Relaxed point defects in Ba2Ca2Bi2S (I4/mmm)

Each is one defect in a periodic cell, named by the atoms that it adds and removes. Nearby atoms may have rearranged, and its site needn't be the most stable one. Unless it was free, the lattice is the bulk crystal's, which may come from another functional.

La in place of one Ca atom (Ba32Bi32Ca31LaS16, charge +1), relaxed in r2SCAN+rVV10:
112
Lattice="-10.5252 -10.5252 0 10.5252 -10.5252 0 0 0 18.176" pbc="T T T"
La 0.005 -18.422 0.001
S -5.254 -15.791 -0.001
S 0.003 -15.706 -0.001
Ca 2.645 -15.679 0
Ca -5.259 -13.158 -0.001
Ca 5.267 -13.158 0
Ca 0.001 -13.098 -0.001
Ca -7.88 -10.634 0.001
Ca 7.887 -10.633 0
S -5.264 -10.525 0
Ca -2.632 -10.502 -0.001
S 0.003 -10.5 -0.001
Ca 2.638 -10.502 -0.001
S 5.27 -10.525 0
Ca -5.295 -7.895 -0.001
Ca 0.003 -7.896 -0.001
Ca 5.299 -7.895 -0.001
S -5.264 -5.266 0
Ca -2.632 -5.289 0
S 0.003 -5.292 -0.001
Ca 2.638 -5.288 -0.001
Ca 0.002 -2.695 -0.001
S 0.003 -0.086 0
Bi -2.579 -18.421 2.279
Bi 2.59 -18.42 2.28
Bi -2.626 -13.142 2.304
Bi 2.638 -13.141 2.303
Bi -2.644 -7.896 2.306
Bi 2.655 -7.896 2.305
Bi -2.626 -2.648 2.304
Bi 2.637 -2.649 2.304
Ba 0.003 -15.704 3.194
Ba -5.249 -10.527 3.165
Ba 0.004 -10.502 3.164
Ba 5.257 -10.527 3.165
Ba -5.248 -5.263 3.164
Ba 0.005 -5.288 3.166
Ba 5.258 -5.262 3.164
Ba 0.004 -0.086 3.195
Ba -2.627 -18.419 5.935
Ba 2.624 -18.419 5.934
Ba -2.64 -13.146 5.939
Ba 2.638 -13.146 5.941
Ba -2.633 -7.894 5.935
Ba 2.631 -7.893 5.935
Ba -2.639 -2.642 5.94
Ba 2.637 -2.641 5.94
Bi -0.002 -15.788 6.786
Bi 5.254 -15.79 6.778
Bi -5.271 -10.523 6.779
Bi -0.002 -10.526 6.781
Bi 5.266 -10.523 6.779
Bi -0.002 -5.262 6.782
Bi 5.266 -5.265 6.778
Bi -0.002 0 6.787
Ca 0 -18.42 9.088
Ca -2.633 -15.787 9.087
Ca 2.633 -15.787 9.088
Ca -5.262 -13.157 9.087
S -2.631 -13.156 9.087
Ca 0 -13.152 9.088
S 2.632 -13.156 9.087
Ca 5.263 -13.158 9.088
Ca -7.894 -10.526 9.088
Ca -2.629 -10.524 9.088
Ca 2.63 -10.524 9.087
Ca 7.894 -10.526 9.088
S -7.895 -7.894 9.087
Ca -5.264 -7.893 9.087
S -2.632 -7.894 9.088
Ca 0 -7.895 9.088
S 2.633 -7.894 9.087
Ca 5.264 -7.893 9.087
S 7.896 -7.894 9.088
Ca -2.632 -5.264 9.088
Ca 2.632 -5.264 9.088
S -2.631 -2.632 9.088
Ca 0 -2.634 9.088
S 2.632 -2.632 9.088
Bi -5.254 -15.79 11.396
Bi 0.003 -15.787 11.389
Bi -10.522 -10.525 11.389
Bi -5.265 -10.523 11.396
Bi 0.003 -10.526 11.395
Bi 5.272 -10.523 11.396
Bi -5.265 -5.265 11.397
Bi 0.003 -5.262 11.394
Ba -2.623 -18.419 12.241
Ba 2.629 -18.419 12.241
Ba -2.636 -13.147 12.235
Ba 2.641 -13.146 12.234
Ba -2.63 -7.894 12.241
Ba 2.635 -7.894 12.24
Ba -2.635 -2.641 12.236
Ba 2.64 -2.641 12.236
Ba 0.002 -15.706 14.98
Ba -5.253 -10.527 15.011
Ba 0 -10.502 15.01
Ba 5.255 -10.526 15.011
Ba -5.251 -5.262 15.011
Ba 0 -5.287 15.009
Ba 5.253 -5.262 15.011
Ba 0 -0.083 14.981
Bi -2.583 -18.42 15.896
Bi 2.585 -18.42 15.895
Bi -2.632 -13.142 15.871
Bi 2.632 -13.141 15.872
Bi -2.65 -7.896 15.87
Bi 2.651 -7.896 15.869
Bi -2.632 -2.648 15.871
Bi 2.631 -2.648 15.871
Ca -2.638 -15.683 18.173

One Bi vacancy (Ba16Bi15Ca16S8, charge +3), loosely relaxed in r2SCAN+rVV10:
55
Lattice="-10.5252 0 0 0 -10.5252 0 -5.2626 -5.2626 18.176" pbc="T T T"
S -5.263 -10.524 0.011
S -10.525 -5.263 0.011
Bi -7.912 -7.912 2.305
Bi -2.615 -7.913 2.313
Bi -7.912 -2.615 2.311
Bi -2.616 -2.616 2.306
Ba -10.523 -10.535 3.031
Ba -5.262 -5.266 3.032
Ba -5.265 -10.526 3.128
Ba -10.53 -5.261 3.128
Ba -7.712 -7.707 5.87
Ba -2.816 -7.713 5.865
Ba -7.711 -2.816 5.86
Ba -2.819 -2.814 5.869
Bi -5.265 -10.527 6.804
Bi -10.527 -5.265 6.806
Bi -5.266 -5.264 6.794
S -13.127 -7.926 8.996
S -7.931 -7.931 8.971
S -7.925 -2.604 8.995
S -2.598 -2.597 8.972
Ca -5.265 -7.855 9.127
Ca -7.855 -5.266 9.128
Ca -2.673 -5.265 9.127
Ca -5.265 -2.676 9.127
Ca -7.679 -10.53 9.311
Ca -2.849 -10.524 9.32
Ca -10.529 -7.681 9.319
Ca -10.524 -2.849 9.313
Bi -10.525 -10.526 11.177
Bi -5.264 -5.266 11.35
Bi -5.265 -10.529 11.46
Bi -10.525 -5.265 11.46
Ba -13.177 -13.184 12.29
Ba -7.872 -13.181 12.297
Ba -13.184 -7.87 12.3
Ba -7.869 -7.878 12.287
Ba -10.528 -10.525 14.959
Ba -5.269 -5.26 15.032
Ba -5.264 -10.529 15.066
Ba -10.527 -5.266 15.067
Bi -13.155 -13.154 15.852
Bi -7.899 -13.156 15.86
Bi -13.156 -7.899 15.857
Bi -7.901 -7.9 15.852
Ca -10.529 -13.16 18.132
Ca -5.263 -13.15 18.145
Ca -13.161 -10.527 18.137
S -10.525 -10.524 18.11
Ca -7.889 -10.526 18.132
Ca -10.529 -7.888 18.137
Ca -5.265 -7.9 18.138
Ca -13.15 -5.265 18.136
Ca -7.901 -5.268 18.147
S -5.263 -5.263 18.159

One Bi vacancy (Ba16Bi15Ca16S8, charge +1), loosely relaxed in r2SCAN+rVV10:
55
Lattice="-10.5252 0 0 0 -10.5252 0 -5.2626 -5.2626 18.176" pbc="T T T"
S -10.522 -10.53 0.032
Ca -10.522 -7.896 -0.002
S 0 -5.266 0
S -5.262 -0.001 0
Ca -2.632 -0.007 -0.001
Bi -7.895 -7.9 2.308
Bi -2.632 -7.899 2.298
Bi -7.899 -2.63 2.302
Bi -2.631 -2.634 2.308
Ba -5.266 -10.529 3.145
Ba -10.526 -5.262 3.145
Ba -5.266 -5.262 3.096
Ba -10.529 -10.526 3.19
Ba -7.827 -7.824 5.918
Ba -2.717 -7.812 5.893
Ba -7.819 -2.711 5.892
Ba -2.703 -2.7 5.915
Bi -5.264 -10.526 6.782
Bi -10.526 -5.263 6.781
Bi -5.266 -5.264 6.782
S -7.907 -7.906 9.037
S -2.624 -2.624 9.036
Ca -5.264 -7.87 9.113
S -2.624 -7.907 9.054
Ca -7.872 -5.264 9.114
Ca -2.653 -5.267 9.112
Ca -5.267 -2.659 9.112
S -7.906 -2.624 9.053
Ca -7.794 -10.53 9.155
Ca -2.728 -10.526 9.156
Ca -10.531 -7.8 9.156
Ca -10.526 -2.727 9.156
Bi -10.528 -10.522 11.292
Bi -5.264 -10.526 11.403
Bi -10.525 -5.262 11.403
Bi -5.263 -5.265 11.386
Ba -13.167 -13.169 12.256
Ba -7.89 -13.163 12.253
Ba -13.169 -7.884 12.254
Ba -7.883 -7.886 12.255
Ba -10.526 -10.528 15.003
Ba -5.26 -10.528 15.032
Ba -10.526 -5.267 15.031
Ba -5.27 -5.258 15.032
Bi -13.157 -13.163 15.854
Bi -7.891 -13.163 15.861
Bi -13.158 -7.896 15.856
Bi -7.892 -7.896 15.855
S -10.527 -10.525 18.146
Ca -10.53 -13.158 18.153
Ca -13.157 -10.528 18.155
Ca -7.893 -10.525 18.154
Ca -10.527 -7.894 18.155
Ca -5.264 -7.897 18.169
Ca -13.155 -5.265 18.167

One Bi vacancy (Ba16Bi15Ca16S8, charge -1), loosely relaxed in r2SCAN+rVV10:
55
Lattice="-10.5252 0 0 0 -10.5252 0 -5.2626 -5.2626 18.176" pbc="T T T"
S -10.523 -10.531 0.046
Ca -2.632 -10.53 0.034
Ca -10.523 -7.898 0.034
Ca -5.269 -7.897 0.004
Ca -2.631 -5.258 0.005
S -0.001 -5.266 0.007
Ca -0.002 -2.635 0.006
Ca -7.895 -0.001 0.004
S -5.263 -0.002 0.007
Bi -7.895 -7.891 2.286
Bi -2.639 -7.89 2.289
Bi -7.899 -2.629 2.28
Bi -2.639 -2.632 2.287
Ba -5.258 -5.268 3.135
Ba -5.268 -10.537 3.196
Ba -10.517 -5.261 3.194
Ba -10.514 -10.54 3.263
Ba -7.797 -7.794 5.907
Ba -2.688 -7.841 5.883
Ba -7.84 -2.688 5.877
Ba -2.732 -2.728 5.905
Bi -5.26 -10.52 6.783
Bi -10.534 -5.266 6.786
Bi -5.263 -5.265 6.788
S -7.896 -7.9 9.035
S -7.908 -2.623 9.047
S -2.631 -2.634 9.035
Ca -7.795 -10.526 9.114
Ca -2.711 -10.534 9.124
S -13.142 -7.913 9.053
Ca -5.256 -7.879 9.097
Ca -10.521 -7.818 9.126
Ca -7.869 -5.261 9.107
Ca -2.647 -5.274 9.099
Ca -10.53 -2.728 9.114
Ca -5.27 -2.66 9.104
Bi -10.525 -10.528 11.295
Bi -5.263 -10.528 11.395
Bi -10.525 -5.264 11.394
Bi -5.262 -5.266 11.382
Ba -13.172 -13.151 12.24
Ba -7.913 -13.14 12.236
Ba -13.169 -7.885 12.237
Ba -7.901 -7.884 12.239
Ba -10.531 -10.521 14.972
Ba -5.276 -10.523 15.018
Ba -10.53 -5.253 15.019
Ba -5.284 -5.244 15.026
Bi -13.151 -13.164 15.861
Bi -7.888 -13.165 15.874
Bi -13.152 -7.902 15.864
Bi -7.89 -7.902 15.862
S -10.527 -10.526 18.145
Ca -13.159 -10.532 18.169
Ca -10.522 -7.894 18.169

One Bi vacancy (Ba16Bi15Ca16S8, charge +2, atomic moments summing to 0.2 μB), loosely relaxed in r2SCAN+rVV10:
55
Lattice="-10.5252 0 0 0 -10.5252 0 -5.2626 -5.2626 18.176" pbc="T T T"
S 0 -5.264 0.003
S -10.524 -0.002 0.011
S -5.262 0 0.003
Bi -7.9 -7.901 2.304
Bi -2.627 -7.902 2.303
Bi -7.903 -2.627 2.303
Bi -2.627 -2.629 2.303
Ba -5.262 -5.266 3.049
Ba -10.524 -10.528 3.126
Ba -5.265 -10.526 3.135
Ba -10.527 -5.264 3.136
Ba -7.782 -7.777 5.889
Ba -2.753 -7.775 5.873
Ba -7.778 -2.751 5.873
Ba -2.75 -2.746 5.891
Bi -5.265 -10.526 6.789
Bi -10.526 -5.264 6.789
Bi -5.265 -5.264 6.783
S -7.918 -7.918 9.004
S -2.613 -7.916 9.025
S -7.915 -2.614 9.024
S -2.612 -2.612 9.004
Ca -5.264 -7.859 9.119
Ca -7.86 -5.264 9.12
Ca -2.667 -5.266 9.118
Ca -5.266 -2.671 9.119
Ca -7.724 -10.529 9.245
Ca -2.806 -10.525 9.248
Ca -10.529 -7.727 9.248
Ca -10.525 -2.803 9.245
Bi -10.527 -10.527 11.236
Bi -5.264 -10.526 11.436
Bi -10.525 -5.263 11.435
Bi -5.264 -5.264 11.371
Ba -13.176 -13.18 12.267
Ba -7.876 -13.177 12.273
Ba -13.182 -7.873 12.275
Ba -7.873 -7.878 12.268
Ba -10.526 -10.526 14.986
Ba -5.263 -10.528 15.043
Ba -10.526 -5.267 15.045
Ba -5.269 -5.261 15.026
Bi -13.156 -13.158 15.855
Bi -7.894 -13.16 15.86
Bi -13.157 -7.898 15.858
Bi -7.896 -7.898 15.855
Ca -10.528 -13.158 18.144
Ca -13.158 -10.528 18.146
S -10.526 -10.524 18.124
Ca -7.892 -10.527 18.143
Ca -10.527 -7.892 18.145
Ca -5.262 -13.154 18.165
Ca -5.265 -7.898 18.157
Ca -13.153 -5.265 18.157
Ca -7.897 -5.268 18.165

One interstitial S atom (Ba16Bi16Ca16S9, charge -2), loosely relaxed in r2SCAN+rVV10:
57
Lattice="-10.5252 0 0 0 -10.5252 0 -5.2626 -5.2626 18.176" pbc="T T T"
S -5.188 -5.263 0.068
S -0.073 -5.263 0.067
Ca -2.631 -5.264 0.98
Bi -2.625 -8.28 2.118
Bi -2.636 -2.245 2.124
Bi -7.89 -7.936 2.27
Bi -7.898 -2.593 2.274
Ba -10.603 -10.532 3.08
Ba -5.181 -10.523 3.086
Ba -10.241 -5.282 3.241
Ba -5.549 -5.246 3.238
S -2.634 -5.267 3.902
Ba -2.638 -7.675 5.772
Ba -2.63 -2.851 5.76
Ba -7.889 -7.989 5.948
Ba -7.905 -2.54 5.939
Bi -10.507 -10.528 6.733
Bi -5.288 -10.53 6.732
Bi -10.4 -5.264 6.877
Bi -5.398 -5.264 6.874
Ca -2.651 -10.528 8.813
Ca -10.524 -13.138 9.037
Ca -10.523 -7.918 9.029
Ca -5.26 -7.879 9.039
S -2.63 -7.899 9.012
Ca -5.261 -2.651 9.031
S -2.63 -2.634 9.012
S -7.893 -13.151 9.1
Ca -7.872 -10.528 9.113
S -7.893 -7.905 9.098
Ca -13.135 -5.267 9.118
Ca -7.911 -5.266 9.077
Bi -10.525 -10.531 11.385
Bi -5.256 -10.528 11.384
Bi -10.555 -5.265 11.368
Bi -5.23 -5.264 11.366
Ba -7.888 -13.184 12.221
Ba -13.155 -13.075 12.198
Ba -13.15 -7.979 12.192
Ba -7.895 -7.873 12.213
Ba -10.575 -5.262 14.963
Ba -5.211 -5.26 14.963
Ba -10.397 -10.533 15.078
Ba -5.39 -10.522 15.076
Bi -7.893 -13.193 15.76
Bi -13.158 -13.109 15.833
Bi -13.155 -7.944 15.835
Bi -7.897 -7.861 15.76
Ca -7.896 -5.265 17.937
Ca -13.155 -10.528 18.118
S -10.555 -5.261 18.06
S -5.236 -5.265 18.056
Ca -10.427 -13.162 18.164
Ca -5.364 -13.164 18.159
Ca -10.432 -7.887 18.164
Ca -5.355 -7.889 18.169
Ca -13.158 -5.264 18.164

One interstitial S atom (Ba16Bi16Ca16S9, charge -1, atomic moments summing to 0.6 μB), loosely relaxed in r2SCAN+rVV10:
57
Lattice="-10.5252 0 0 0 -10.5252 0 -5.2626 -5.2626 18.176" pbc="T T T"
S -5.217 -5.26 0.072
S -0.047 -5.261 0.074
Ca -2.633 -5.248 0.75
Bi -2.627 -8.301 2.208
Bi -2.636 -2.214 2.214
Bi -7.892 -7.942 2.264
Bi -7.895 -2.585 2.265
Ba -10.523 -10.535 3.142
Ba -5.262 -10.528 3.142
Ba -10.18 -5.281 3.234
Ba -5.602 -5.249 3.23
S -2.629 -5.3 3.576
Ba -2.633 -7.64 5.784
Ba -2.63 -2.904 5.761
Ba -7.888 -7.99 5.963
Ba -7.906 -2.539 5.963
Bi -10.505 -10.525 6.741
Bi -5.291 -10.528 6.743
Bi -5.372 -5.266 6.849
Bi -10.425 -5.266 6.852
Ca -2.65 -10.53 8.818
Ca -10.525 -13.127 9.05
Ca -10.524 -7.928 9.044
S -2.63 -7.898 9.012
Ca -5.26 -2.642 9.042
S -2.63 -2.636 9.003
S -7.893 -13.154 9.107
Ca -7.873 -10.528 9.127
S -7.893 -7.901 9.106
Ca -5.26 -7.889 9.052
Ca -13.135 -5.266 9.149
Ca -7.911 -5.265 9.074
Bi -10.523 -10.528 11.394
Bi -5.26 -10.527 11.391
Bi -10.545 -5.264 11.379
Bi -5.24 -5.264 11.375
Ba -7.89 -13.189 12.228
Ba -13.156 -13.075 12.2
Ba -13.151 -7.981 12.204
Ba -7.895 -7.866 12.229
Ba -10.58 -5.262 14.973
Ba -5.207 -5.265 14.971
Ba -10.408 -10.529 15.065
Ba -5.38 -10.52 15.064
Bi -7.893 -13.17 15.817
Bi -13.159 -13.12 15.838
Bi -13.155 -7.93 15.841
Bi -7.895 -7.884 15.816
Ca -7.896 -5.272 17.921
Ca -5.308 -13.161 18.143
Ca -13.156 -10.528 18.083
Ca -13.158 -5.259 18.143
S -10.543 -5.258 18.102
S -5.248 -5.261 18.1
Ca -10.481 -13.16 18.15
Ca -10.483 -7.884 18.152
Ca -5.302 -7.886 18.156

One interstitial Bi atom (Ba16Bi17Ca16S8, charge +1), loosely relaxed in r2SCAN+rVV10:
57
Lattice="-10.5252 0 0 0 -10.5252 0 -5.2626 -5.2626 18.176" pbc="T T T"
Bi -7.907 -7.791 2.286
Bi -2.643 -7.748 2.34
Bi -7.903 -2.524 2.254
Bi -2.641 -2.399 2.251
Ba -10.424 -10.482 3.086
Ba -5.382 -10.472 3.085
Ba -10.485 -5.063 3.1
Ba -5.314 -5.096 3.09
Bi -2.619 -5.767 5.336
Ba -2.606 -8.9 5.88
Ba -7.892 -7.931 5.893
Ba -7.905 -2.623 5.918
Ba -2.67 -2.399 5.892
Bi -10.355 -10.673 6.818
Bi -5.41 -10.657 6.809
Bi -10.389 -5.278 6.809
Bi -5.364 -5.237 6.815
S -2.621 -8.008 8.96
Ca -2.624 -5.36 8.951
Ca -7.88 -10.6 9.103
Ca -10.514 -7.999 9.066
S -7.881 -7.951 9.057
Ca -5.251 -8.004 9.06
Ca -10.515 -2.684 9.106
S -7.884 -2.721 9.111
Ca -5.257 -2.663 9.123
S -2.623 -2.713 9.056
Ca -7.878 -5.333 9.299
Ca -13.139 -10.619 9.35
Bi -10.505 -10.579 11.394
Bi -5.255 -10.577 11.4
Bi -10.526 -5.328 11.362
Bi -5.237 -5.335 11.356
Ba -13.147 -13.272 12.242
Ba -7.885 -7.964 12.245
Ba -13.147 -7.873 12.221
Ba -7.899 -13.145 12.284
Ba -10.566 -10.468 14.994
Ba -5.244 -10.475 14.994
Ba -10.511 -5.213 14.991
Ba -5.297 -5.205 14.998
Bi -13.169 -13.073 15.84
Bi -13.17 -7.809 15.819
Bi -7.91 -7.817 15.836
Bi -7.91 -13.075 15.895
Ca -13.169 -15.702 18.069
S -10.538 -15.677 18.137
Ca -7.906 -15.699 18.144
S -5.274 -15.676 18.137
Ca -13.166 -10.397 18.144
S -10.534 -10.419 18.139
Ca -7.903 -10.43 18.145
S -5.272 -10.418 18.14
Ca -10.515 -7.786 18.113
Ca -5.3 -7.785 18.103
Ca -10.587 -13.051 18.158
Ca -15.754 -13.05 18.168

One interstitial Bi atom (Ba16Bi17Ca16S8, charge +3), relaxed in r2SCAN+rVV10:
57
Lattice="-10.5252 0 0 0 -10.5252 0 -5.2626 -5.2626 18.176" pbc="T T T"
S -10.54 -5.282 0.062
S -5.337 -5.283 0.068
Ca -7.934 -0.042 0.126
Bi -2.677 -7.847 2.278
Bi -2.664 -2.72 2.281
Bi -7.922 -8.048 2.443
Bi -7.932 -2.58 2.41
Ba -10.983 -10.534 3.063
Ba -4.898 -10.545 3.063
Ba -10.642 -5.273 3.168
Ba -5.231 -5.268 3.17
Bi -7.95 -10.517 4.598
Ba -2.68 -7.809 5.969
Ba -2.684 -2.688 5.976
Ba -7.95 -7.433 6.082
Ba -7.938 -3.045 6.071
Bi -10.487 -10.499 6.717
Bi -5.444 -10.484 6.709
Bi -10.658 -5.238 6.853
Bi -5.241 -5.243 6.864
Ca -7.986 -10.506 9.003
S -7.943 -13.146 9.143
S -2.679 -13.107 9.077
S -2.679 -7.914 9.071
Ca -5.313 -13.152 9.183
S -7.945 -7.865 9.15
Ca -5.313 -7.869 9.177
Ca -10.573 -7.788 9.18
Ca -2.711 -5.249 9.163
Ca -10.572 -2.695 9.182
Ca -13.157 -10.511 9.414
Ca -7.904 -5.244 9.386
Bi -10.558 -10.514 11.393
Bi -5.312 -10.506 11.377
Bi -10.598 -5.246 11.437
Bi -5.279 -5.245 11.44
Ba -13.202 -13.177 12.311
Ba -7.94 -13.1 12.295
Ba -13.201 -7.854 12.301
Ba -7.944 -7.937 12.298
Ba -10.544 -10.535 15.021
Ba -5.326 -10.534 15.017
Ba -10.609 -5.276 15.025
Ba -5.272 -5.274 15.026
Bi -7.935 -13.147 15.879
Bi -13.203 -7.899 15.922
Bi -7.934 -7.94 15.882
Bi -13.193 -13.174 15.955
Ca -13.2 -10.498 17.939
Ca -7.934 -5.276 17.944
Ca -10.533 -13.177 18.142
Ca -5.348 -13.174 18.136
Ca -7.938 -10.551 18.147
Ca -10.516 -7.911 18.145
Ca -5.35 -7.909 18.149
S -10.556 -5.283 18.168
S -5.31 -5.279 18.169

One interstitial Bi atom (Ba16Bi17Ca16S8, charge -1), relaxed in r2SCAN+rVV10:
57
Lattice="-10.5252 0 0 0 -10.5252 0 -5.2626 -5.2626 18.176" pbc="T T T"
Ca -10.525 -7.894 0.023
Ca -10.526 -2.633 0.021
S -10.528 -10.527 0.057
Ca -7.898 -10.523 0.059
S -5.265 -10.524 0.074
Ca -2.633 -10.526 0.065
Bi -7.869 -7.842 2.296
Bi -2.653 -7.846 2.273
Bi -7.874 -2.68 2.273
Bi -2.654 -2.682 2.296
Ba -5.26 -5.266 3.026
Ba -10.528 -5.258 3.11
Ba -5.268 -10.523 3.233
Ba -10.522 -10.527 3.254
Ba -7.703 -7.561 5.899
Ba -2.874 -7.571 5.87
Ba -7.657 -2.951 5.869
Ba -2.831 -2.943 5.899
Bi -12.04 -10.503 6.436
Bi -8.996 -10.539 6.436
Bi -5.261 -10.519 6.733
Bi -10.525 -5.258 6.725
Bi -5.257 -5.26 6.903
Ca -10.515 -12.542 8.608
Ca -10.535 -8.502 8.611
S -13.129 -7.859 9.148
S -7.922 -7.864 9.127
S -13.129 -2.657 9.125
S -7.921 -2.662 9.148
Ca -7.446 -10.527 9.182
Ca -3.077 -10.52 9.184
Ca -5.261 -7.541 9.235
Ca -12.674 -5.262 9.221
Ca -8.375 -5.259 9.225
Ca -5.264 -2.983 9.237
Bi -10.524 -10.52 11.321
Bi -5.263 -10.524 11.535
Bi -5.264 -5.259 11.541
Bi -10.525 -5.259 11.626
Ba -13.064 -13.154 12.248
Ba -7.981 -7.892 12.25
Ba -7.98 -13.16 12.256
Ba -13.075 -7.88 12.252
Ba -10.529 -10.52 14.983
Ba -5.264 -10.525 15.059
Ba -10.525 -5.263 15.116
Ba -5.267 -5.258 15.065
Bi -13.159 -13.158 15.88
Bi -7.894 -13.158 15.881
Bi -13.159 -7.891 15.882
Bi -7.896 -7.891 15.88
Ca -13.154 -10.526 18.145
S -10.524 -10.524 18.095
Ca -7.893 -10.523 18.139
Ca -10.528 -13.154 18.166
S -5.261 -10.527 18.172
Ca -10.525 -7.895 18.173

One interstitial Bi atom (Ba16Bi17Ca16S8, charge +2, atomic moments summing to 0.6 μB), relaxed in r2SCAN+rVV10:
57
Lattice="-10.5252 0 0 0 -10.5252 0 -5.2626 -5.2626 18.176" pbc="T T T"
S -5.308 -5.304 0.009
S -0.035 -5.306 0.006
Ca -7.932 -0.063 0.064
Bi -2.669 -7.923 2.297
Bi -7.933 -2.722 2.314
Bi -2.672 -2.691 2.291
Bi -7.921 -7.985 2.376
Ba -10.79 -10.603 3.075
Ba -5.096 -10.598 3.07
Ba -10.647 -5.282 3.124
Ba -5.226 -5.285 3.122
Bi -7.955 -10.36 5.097
Ba -2.685 -7.817 5.929
Ba -2.685 -2.678 5.939
Ba -7.964 -7.2 6.014
Ba -7.925 -3.071 5.972
Bi -10.588 -10.485 6.821
Bi -5.334 -10.494 6.815
Bi -10.7 -5.199 6.837
Bi -5.199 -5.212 6.848
Ca -7.973 -10.492 9.01
S -7.943 -13.137 9.095
S -2.68 -13.1 9.087
S -2.682 -7.9 9.071
S -7.948 -7.846 9.087
Ca -2.702 -5.238 9.142
Ca -5.313 -13.154 9.171
Ca -5.315 -7.855 9.155
Ca -10.576 -7.795 9.158
Ca -10.571 -2.671 9.16
Ca -13.172 -10.501 9.406
Ca -7.919 -5.229 9.386
Bi -10.558 -10.506 11.397
Bi -5.319 -10.499 11.388
Bi -10.594 -5.238 11.425
Bi -5.288 -5.24 11.426
Ba -13.203 -13.178 12.324
Ba -7.942 -13.075 12.285
Ba -7.942 -7.949 12.282
Ba -13.208 -7.848 12.305
Ba -10.583 -10.541 15.027
Ba -5.289 -10.546 15.024
Ba -10.574 -5.283 15.033
Ba -5.301 -5.28 15.034
Bi -13.195 -13.185 15.924
Bi -7.932 -13.181 15.865
Bi -13.198 -7.925 15.877
Bi -7.933 -7.935 15.865
Ca -7.935 -10.567 18.114
Ca -13.197 -10.511 18.096
Ca -10.548 -7.932 18.146
Ca -5.316 -7.934 18.146
Ca -7.934 -5.292 18.063
Ca -10.55 -13.197 18.152
Ca -5.319 -13.198 18.161
S -10.561 -5.303 18.155
S -5.304 -5.303 18.159

S in place of one Bi atom (Ba16Bi15Ca16S9, charge +1), loosely relaxed in r2SCAN+rVV10:
56
Lattice="-10.5252 0 0 0 -10.5252 0 -5.2626 -5.2626 18.176" pbc="T T T"
S -5.261 -5.261 -0.001
S -10.523 -10.525 0.051
Bi -7.909 -7.911 2.321
Bi -2.615 -7.909 2.316
Bi -7.907 -2.616 2.315
Bi -2.617 -2.618 2.319
Ba -5.261 -10.522 3.135
Ba -10.525 -5.262 3.131
Ba -5.261 -5.274 3.097
Ba -10.522 -10.53 3.195
Ba -7.801 -7.799 5.92
Ba -2.73 -7.796 5.91
Ba -7.784 -2.737 5.91
Ba -2.74 -2.734 5.918
Bi -5.262 -10.526 6.745
Bi -10.526 -5.26 6.748
Bi -5.263 -5.268 6.777
S -10.518 -10.509 7.295
Ca -10.523 -13.048 9.011
Ca -13.041 -10.523 9.016
Ca -8.014 -10.524 9.01
Ca -10.524 -8.005 9.015
S -7.896 -7.897 9.038
S -2.625 -7.898 9.036
S -7.897 -2.626 9.033
S -2.625 -2.626 9.03
Ca -5.261 -7.957 9.148
Ca -5.264 -13.093 9.154
Ca -13.099 -5.264 9.151
Ca -7.95 -5.261 9.151
Bi -10.525 -10.526 11.408
Bi -5.259 -10.525 11.374
Bi -10.523 -5.261 11.371
Bi -5.259 -5.261 11.367
Ba -13.14 -13.146 12.234
Ba -7.903 -13.145 12.23
Ba -13.145 -7.903 12.234
Ba -7.899 -7.907 12.236
Ba -10.527 -10.522 15.027
Ba -5.261 -10.526 15.002
Ba -10.525 -5.264 15.002
Ba -5.264 -5.258 15.019
Bi -13.156 -13.156 15.861
Bi -7.893 -13.158 15.864
Bi -13.157 -7.893 15.863
Bi -7.894 -7.894 15.862
Ca -10.527 -13.158 18.135
Ca -13.158 -10.528 18.141
Ca -7.889 -10.525 18.14
Ca -10.524 -7.889 18.145
Ca -5.26 -13.155 18.16
S -5.261 -10.525 18.163
Ca -5.264 -7.894 18.151
Ca -13.154 -5.262 18.153
S -10.524 -5.261 18.164
Ca -7.893 -5.267 18.158

S in place of one Ba atom (Ba15Bi16Ca16S9, charge -2), loosely relaxed in r2SCAN+rVV10:
56
Lattice="-10.5252 0 0 0 -10.5252 0 -5.2626 -5.2626 18.176" pbc="T T T"
Ca -7.927 -10.533 0.215
Ca -2.603 -10.532 0.227
Ca -10.529 -7.934 0.233
Ca -10.53 -2.608 0.213
Bi -7.802 -7.806 2.25
Bi -2.734 -7.801 2.225
Bi -7.801 -2.733 2.22
Bi -2.728 -2.733 2.248
Ba -5.269 -10.524 3.107
Ba -10.528 -5.258 3.107
Ba -5.264 -5.265 3.111
S -10.519 -10.522 4.892
Ba -2.278 -8.244 5.747
Ba -8.26 -2.261 5.74
Ba -8.266 -8.257 5.774
Ba -2.261 -2.251 5.766
Bi -5.261 -5.264 6.637
Bi -5.265 -10.518 6.714
Bi -10.525 -5.258 6.714
Bi -10.528 -10.517 7.569
Ca -5.26 -7.786 8.773
Ca -7.791 -5.256 8.766
Ca -2.732 -5.26 8.768
Ca -5.264 -2.728 8.762
S -7.888 -7.882 8.999
S -2.636 -7.884 9.018
S -7.888 -2.631 9.012
S -2.638 -2.632 8.993
Ca -7.694 -10.52 9.235
Ca -2.834 -10.52 9.238
Ca -10.525 -7.688 9.239
Ca -10.525 -2.826 9.233
Bi -10.529 -10.518 11.259
Bi -5.261 -5.262 11.295
Bi -5.264 -10.522 11.421
Bi -10.524 -5.257 11.42
Ba -13.251 -13.255 12.188
Ba -7.8 -13.25 12.2
Ba -13.246 -7.804 12.204
Ba -7.794 -7.798 12.189
Ba -10.517 -10.538 14.945
Ba -5.265 -10.537 15.062
Ba -10.524 -5.27 15.061
Ba -5.268 -5.264 15.058
Bi -13.159 -13.166 15.789
Bi -7.892 -13.167 15.797
Bi -13.159 -7.9 15.798
Bi -7.893 -7.9 15.791
S -10.53 -10.528 18.013
Ca -10.532 -13.146 18.135
Ca -13.146 -10.535 18.135
Ca -7.911 -10.534 18.139
Ca -10.528 -7.912 18.139
S -5.265 -5.27 18.097
S -5.266 -10.535 18.155
S -10.527 -5.267 18.155
